Relaxed structures: Amm2 BaTiO3(100) on Fd-3m ZnCr2O4(100)

2 cells of BaTiO3(100) on 1 of ZnCr2O4(100), with [001] along [011]; the film is strained by +4.0% and +2.7% in the plane and −1.9% along its normal. The learned potential PET-MAD placed the film on the substrate, for up to three pairs of terminations. DFT then relaxed up to 6 Å on each side of the interface, with the rest of the substrate held and the rest of the film rigid, and the same atoms of each slab alone.

The interface (10 Ba, 18 Cr, 66 O, 10 Ti and 9 Zn atoms), relaxed in r2SCAN+rVV10:
113
Lattice="5.8641 0 0 -0.0701 5.8637 0 0 0 51.84" pbc="T T F"
O 0.386 0.128 6.686
O 2.293 2.94 7.082
Cr 1.266 1.533 7.156
Zn -0.014 4.917 8.162
Cr 2.898 3.001 8.89
O 4.161 1.53 9.015
O 1.526 1.418 9.094
O 4.214 4.498 9.118
O 1.581 4.51 9.246
Cr 2.959 0.134 9.331
Zn 5.731 1.479 10.173
O 2.897 3.095 11.056
Cr 1.427 4.387 11.213
Cr 4.345 4.372 11.213
O 2.903 5.741 11.21
O 5.818 3.069 11.305
O 5.789 5.723 11.303
Zn 2.915 1.546 12.254
O 1.291 4.415 13.196
O 4.468 4.38 13.196
Cr 0 0 13.295
Cr -0.035 2.932 13.295
O 4.503 1.449 13.395
O 1.326 1.483 13.395
Zn 2.88 4.398 14.338
O 5.845 0.122 15.282
O -0.016 2.809 15.282
Cr 1.448 1.466 15.381
Cr 4.381 1.466 15.381
O 2.913 0.122 15.48
O 2.916 2.809 15.48
Zn -0.052 4.398 16.424
O 1.571 1.449 17.367
O 4.258 1.483 17.367
Cr 2.932 0 17.466
Cr 2.897 2.932 17.466
O 1.536 4.38 17.566
O 4.223 4.415 17.566
Zn -0.018 1.466 18.509
O 2.878 3.054 19.453
O 2.881 5.741 19.453
Cr 1.413 4.398 19.552
Cr 4.346 4.398 19.552
O 5.81 3.054 19.651
O -0.051 5.741 19.651
Zn 2.873 1.465 20.593
O 1.284 4.42 21.53
O 4.468 4.385 21.538
Cr 0.007 0.003 21.627
Cr -0.029 2.938 21.633
O 4.508 1.456 21.695
O 1.311 1.488 21.751
Zn 2.853 4.461 22.703
O 5.813 0.159 23.623
Cr 4.3 1.469 23.593
O 5.811 2.821 23.601
O 2.909 0.208 23.738
Cr 1.453 1.481 23.784
O 2.923 2.822 23.809
Zn 5.402 4.417 24.563
O 1.433 1.806 25.719
Cr 2.816 2.992 25.83
O 4.082 4.307 25.844
O 2.764 0.184 27.735
O 5.591 0.232 27.67
Ti 0.92 1.729 27.7
O 5.626 3.03 27.748
O 2.612 3.168 27.654
Ti 4.016 4.909 27.739
Ba 1.084 4.641 29.548
O 1.216 1.665 29.607
Ba 3.981 1.805 29.587
O 4.131 4.632 29.619
O 2.717 0.179 31.563
O 5.63 0.301 31.562
Ti 0.95 1.712 31.559
O 5.625 3.096 31.556
O 2.677 3.257 31.552
Ti 3.859 4.679 31.573
O 1.234 1.713 33.499
Ba 3.996 1.722 33.498
O 4.131 4.645 33.499
Ba 1.029 4.654 33.498
O 2.732 0.181 35.446
O 5.635 0.329 35.446
Ti 0.954 1.724 35.445
O 5.629 3.113 35.446
O 2.667 3.261 35.446
Ti 3.851 4.655 35.445
O 1.234 1.713 37.395
Ba 3.996 1.722 37.394
O 4.131 4.645 37.395
Ba 1.029 4.654 37.394
O 2.732 0.181 39.342
O 5.635 0.329 39.342
Ti 0.954 1.724 39.341
O 5.629 3.113 39.342
O 2.667 3.261 39.342
Ti 3.851 4.655 39.341
O 1.24 1.712 41.273
Ba 3.991 1.726 41.264
O 4.137 4.643 41.273
Ba 1.024 4.658 41.264
O 5.613 0.305 43.25
O 2.646 3.237 43.25
O 2.693 0.185 43.255
Ti 0.977 1.73 43.268
O 5.59 3.117 43.255
Ti 3.874 4.662 43.268
Ba 3.958 1.727 45.048
Ba 0.991 4.659 45.048
O 1.256 1.709 45.122
O 4.153 4.641 45.122

The strained slab of Amm2 BaTiO3(100) alone (10 Ba, 30 O and 10 Ti atoms), relaxed in r2SCAN+rVV10:
50
Lattice="5.8641 0 0 -0.0701 5.8637 0 0 0 30.72" pbc="T T F"
O 2.938 0.06 6.638
O 5.852 0.428 6.628
O 2.71 3.155 6.64
O 5.642 3.203 6.658
Ti 1.002 1.875 6.761
Ti 3.916 4.518 6.76
Ba 4.049 1.65 8.492
Ba 1.084 4.741 8.492
O 1.261 1.785 8.604
O 4.164 4.587 8.604
O 2.762 0.162 10.531
O 5.681 0.335 10.53
Ti 0.973 1.765 10.565
O 5.632 3.126 10.565
O 2.692 3.237 10.565
Ti 3.874 4.635 10.565
O 1.256 1.721 12.488
Ba 4.018 1.73 12.487
Ba 1.051 4.662 12.487
O 4.154 4.653 12.488
O 2.755 0.189 14.435
O 5.657 0.338 14.435
Ti 0.976 1.732 14.434
O 5.652 3.121 14.435
O 2.69 3.269 14.435
Ti 3.873 4.663 14.434
O 1.256 1.721 16.384
Ba 4.018 1.73 16.383
Ba 1.051 4.662 16.383
O 4.154 4.653 16.384
O 2.755 0.189 18.331
O 5.657 0.338 18.331
Ti 0.976 1.732 18.33
O 5.652 3.121 18.331
O 2.69 3.269 18.331
Ti 3.873 4.663 18.33
O 1.263 1.72 20.262
Ba 4.013 1.734 20.253
Ba 1.046 4.666 20.253
O 4.16 4.652 20.262
O 2.715 0.194 22.244
O 5.636 0.314 22.238
O 5.612 3.125 22.244
O 2.668 3.245 22.238
Ti 0.999 1.738 22.256
Ti 3.896 4.67 22.256
Ba 3.98 1.735 24.037
Ba 1.013 4.667 24.037
O 1.278 1.717 24.11
O 4.176 4.649 24.11

The interface (10 Ba, 18 Cr, 66 O, 10 Ti and 9 Zn atoms), relaxed in r2SCAN+rVV10:
113
Lattice="5.8641 0 0 -0.0701 5.8637 0 0 0 51.84" pbc="T T F"
O 5.64 0.024 6.755
O 0.963 3.127 6.851
Cr 0.5 1.507 7.159
Zn 0.007 4.417 7.85
O 1.57 1.398 8.914
O 4.154 1.536 8.932
Cr 2.834 2.919 9.084
O 4.186 4.396 9.072
Cr 2.992 0.053 9.156
O 1.605 4.447 9.174
Zn 5.77 1.459 10.087
O 2.877 3.068 11.054
Cr 1.42 4.415 11.144
Cr 4.354 4.374 11.122
O 2.907 5.735 11.089
O 5.822 3.061 11.224
O -0.068 5.73 11.227
Zn 2.916 1.482 12.201
O 1.291 4.415 13.121
O 4.468 4.38 13.121
Cr 0 0 13.221
Cr -0.035 2.932 13.221
O 4.503 1.449 13.32
O 1.326 1.483 13.32
Zn 2.88 4.398 14.264
O 5.845 0.122 15.207
O -0.016 2.809 15.207
Cr 1.448 1.466 15.306
Cr 4.381 1.466 15.306
O 2.913 0.122 15.406
O 2.916 2.809 15.406
Zn -0.052 4.398 16.349
O 1.571 1.449 17.293
O 4.258 1.483 17.293
Cr 2.932 0 17.392
Cr 2.897 2.932 17.392
O 1.536 4.38 17.491
O 4.223 4.415 17.491
Zn -0.018 1.466 18.435
O 2.878 3.054 19.378
O 2.881 5.741 19.378
Cr 1.413 4.398 19.478
Cr 4.346 4.398 19.478
O 5.81 3.054 19.577
O -0.051 5.741 19.577
Zn 2.875 1.464 20.532
O 1.287 4.419 21.45
O 4.466 4.385 21.457
Cr 0.007 0.002 21.557
O 4.511 1.455 21.622
Cr -0.029 2.938 21.563
O 1.308 1.487 21.673
Zn 2.855 4.459 22.636
O 5.814 0.156 23.547
Cr 4.301 1.471 23.526
O 5.813 2.825 23.525
O 2.909 0.21 23.657
Cr 1.452 1.481 23.715
O 2.923 2.821 23.73
Zn 5.414 4.417 24.505
O 1.427 1.797 25.641
Cr 2.822 2.982 25.757
O 4.088 4.306 25.773
O 5.6 0.227 27.598
Ti 0.93 1.73 27.627
O 2.613 3.15 27.579
O 2.774 0.174 27.663
O 5.631 3.027 27.676
Ti 4.032 4.905 27.666
O 1.223 1.66 29.534
Ba 3.989 1.797 29.515
Ba 1.095 4.637 29.476
O 4.14 4.622 29.547
O 2.727 0.171 31.49
O 5.64 0.294 31.489
Ti 0.959 1.707 31.488
O 5.633 3.09 31.485
O 2.686 3.248 31.481
Ti 3.869 4.671 31.501
O 1.244 1.706 33.427
Ba 4.005 1.715 33.425
Ba 1.038 4.647 33.425
O 4.141 4.637 33.427
O 2.742 0.174 35.374
O 5.644 0.322 35.374
Ti 0.963 1.716 35.373
O 5.639 3.106 35.374
O 2.677 3.254 35.374
Ti 3.86 4.648 35.373
O 1.244 1.706 37.323
Ba 4.005 1.715 37.321
Ba 1.038 4.647 37.321
O 4.141 4.637 37.323
O 2.742 0.174 39.27
O 5.644 0.322 39.27
Ti 0.963 1.716 39.269
O 5.639 3.106 39.27
O 2.677 3.254 39.27
Ti 3.86 4.648 39.269
O 1.25 1.704 41.201
Ba 4 1.719 41.192
O 4.146 4.636 41.201
Ba 1.033 4.651 41.192
O 2.702 0.178 43.182
O 5.623 0.298 43.178
Ti 0.986 1.723 43.195
O 5.599 3.11 43.182
O 2.655 3.23 43.178
Ti 3.883 4.655 43.195
O 1.266 1.702 45.049
Ba 3.967 1.72 44.975
O 4.163 4.634 45.049
Ba 1 4.652 44.975

The interface (10 Ba, 18 Cr, 66 O, 10 Ti and 9 Zn atoms), relaxed in r2SCAN+rVV10:
113
Lattice="5.8641 0 0 -0.0701 5.8637 0 0 0 51.84" pbc="T T F"
O 5.64 0.024 6.683
O 0.963 3.127 6.779
Cr 0.5 1.507 7.087
Zn 0.007 4.417 7.778
O 1.57 1.398 8.842
O 4.154 1.536 8.86
Cr 2.834 2.919 9.012
O 4.186 4.396 9
Cr 2.992 0.053 9.084
O 1.605 4.447 9.101
Zn 5.77 1.459 10.015
O 2.877 3.068 10.982
Cr 4.354 4.374 11.05
O 2.907 5.735 11.017
Cr 1.42 4.415 11.072
O 5.822 3.061 11.152
O -0.068 5.73 11.155
Zn 2.916 1.482 12.129
O 1.291 4.415 13.049
O 4.468 4.38 13.049
Cr 0 0 13.149
Cr -0.035 2.932 13.149
O 4.503 1.449 13.248
O 1.326 1.483 13.248
Zn 2.88 4.398 14.191
O 5.845 0.122 15.135
O -0.016 2.809 15.135
Cr 1.448 1.466 15.234
Cr 4.381 1.466 15.234
O 2.913 0.122 15.334
O 2.916 2.809 15.334
Zn -0.052 4.398 16.277
O 1.571 1.449 17.221
O 4.258 1.483 17.221
Cr 2.932 0 17.32
Cr 2.897 2.932 17.32
O 1.536 4.38 17.419
O 4.223 4.415 17.419
Zn -0.018 1.466 18.363
O 2.878 3.054 19.306
O 2.881 5.741 19.306
Cr 1.413 4.398 19.406
Cr 4.346 4.398 19.406
O 5.81 3.054 19.505
O -0.051 5.741 19.505
Zn 2.919 1.466 20.432
O 1.294 4.435 21.391
O 4.459 4.398 21.39
Cr 5.86 0.007 21.488
Cr 5.824 2.961 21.487
O 1.318 1.51 21.556
O 4.507 1.467 21.564
Zn 2.879 4.468 22.619
O -0.01 2.805 23.433
O 5.845 0.198 23.459
Cr 1.5 1.49 23.469
Cr 4.327 1.518 23.503
O 2.909 0.237 23.627
O 2.905 2.838 23.701
Zn -0.029 4.457 24.54
O 1.417 4.134 25.727
O 4.369 4.223 25.721
Cr 2.921 3.244 25.765
O 2.959 2.817 27.549
Ba 2.845 0.072 27.638
O 0.133 0.315 27.797
Ba 5.802 3.127 27.755
O 1.577 4.425 29.536
O 4.412 4.604 29.54
Ti 5.668 0.217 29.564
O 4.411 1.597 29.653
O 1.543 1.671 29.681
Ti 2.774 3.023 29.667
O 0.103 0.127 31.585
Ba 2.857 0.131 31.567
O 2.992 3.105 31.561
Ba 5.764 3.115 31.579
Ti 5.68 0.158 33.512
O 4.491 1.548 33.514
O 1.529 1.696 33.513
Ti 2.712 3.09 33.512
O 1.524 4.479 33.514
O 4.426 4.628 33.513
O 0.096 0.147 35.462
Ba 2.858 0.157 35.461
O 2.993 3.079 35.462
Ba 5.755 3.089 35.461
Ti 5.68 0.158 37.408
O 4.491 1.548 37.41
O 1.529 1.696 37.409
Ti 2.712 3.09 37.408
O 1.524 4.479 37.41
O 4.426 4.628 37.409
O 0.096 0.147 39.358
Ba 2.858 0.157 39.357
O 2.993 3.079 39.358
Ba 5.755 3.089 39.357
Ti 5.674 0.162 41.28
O 4.485 1.536 41.296
O 1.542 1.681 41.295
Ti 2.707 3.094 41.28
O 1.518 4.468 41.296
O 4.439 4.612 41.295
O 0.098 0.146 43.239
O 2.995 3.078 43.239
Ba 2.871 0.157 43.348
Ba 5.769 3.089 43.348
Ti 5.699 0.161 45.083
Ti 2.732 3.092 45.083
O 4.551 1.521 45.184
O 1.61 1.688 45.2
O 1.584 4.453 45.184
O 4.507 4.62 45.2

The strained slab of Amm2 BaTiO3(100) alone (10 Ba, 30 O and 10 Ti atoms), relaxed in r2SCAN+rVV10:
50
Lattice="5.8641 0 0 -0.0701 5.8637 0 0 0 30.72" pbc="T T F"
O 0.111 0.148 6.622
O 3.008 3.079 6.622
Ba 2.829 0.177 6.699
Ba 5.727 3.109 6.7
Ti 5.704 0.174 8.478
O 4.454 1.557 8.494
O 1.508 1.678 8.499
Ti 2.737 3.105 8.478
O 1.487 4.489 8.494
O 4.406 4.609 8.499
O 0.098 0.152 10.47
Ba 2.857 0.168 10.493
O 2.995 3.084 10.471
Ba 5.754 3.101 10.493
Ti 5.68 0.165 12.406
O 4.491 1.554 12.408
O 1.529 1.702 12.408
Ti 2.712 3.096 12.406
O 1.524 4.486 12.408
O 4.426 4.634 12.408
O 0.096 0.154 14.356
Ba 2.858 0.163 14.355
O 2.993 3.086 14.356
Ba 5.755 3.095 14.355
Ti 5.68 0.165 16.302
O 4.491 1.554 16.304
O 1.529 1.702 16.304
Ti 2.712 3.096 16.302
O 1.524 4.486 16.304
O 4.426 4.634 16.304
O 0.096 0.154 18.252
Ba 2.858 0.163 18.251
O 2.993 3.086 18.252
Ba 5.755 3.095 18.251
Ti 5.674 0.169 20.174
O 4.485 1.542 20.19
O 1.542 1.687 20.19
Ti 2.707 3.1 20.174
O 1.518 4.474 20.19
O 4.439 4.619 20.19
O 0.098 0.153 22.133
O 2.995 3.085 22.133
Ba 2.871 0.164 22.242
Ba 5.769 3.095 22.242
Ti 5.699 0.167 23.977
Ti 2.732 3.099 23.977
O 4.551 1.528 24.079
O 1.61 1.695 24.094
O 1.584 4.459 24.079
O 4.507 4.627 24.094
